Relaxed crystal structures

BaMg2O3 (Immm), relaxed in r2SCAN+rVV10:
{"group": "Immm", "cell": {"a": 3.581, "b": 4.165, "c": 10.542}, "sites": [["Ba", "2a", 0, 0, 0], ["Mg", "4i", 0, 0, 0.3089], ["O", "2c", 0.5, 0.5, 0], ["O", "4j", 0.5, 0, 0.216]]}

AgMgGaTe3 (C222), relaxed in r2SCAN+rVV10:
{"group": "C222", "cell": {"a": 6.279, "b": 18.521, "c": 6.444}, "sites": [["Mg", "2a", 0, 0, 0], ["Mg", "2c", 0.5, 0, 0.5], ["Ag", "4g", 0, 0.3304, 0], ["Ga", "4h", 0, 0.1691, 0.5], ["Te", "8l", 0.2402, 0.0881, 0.2557], ["Te", "4k", 0.25, 0.25, 0.734]]}
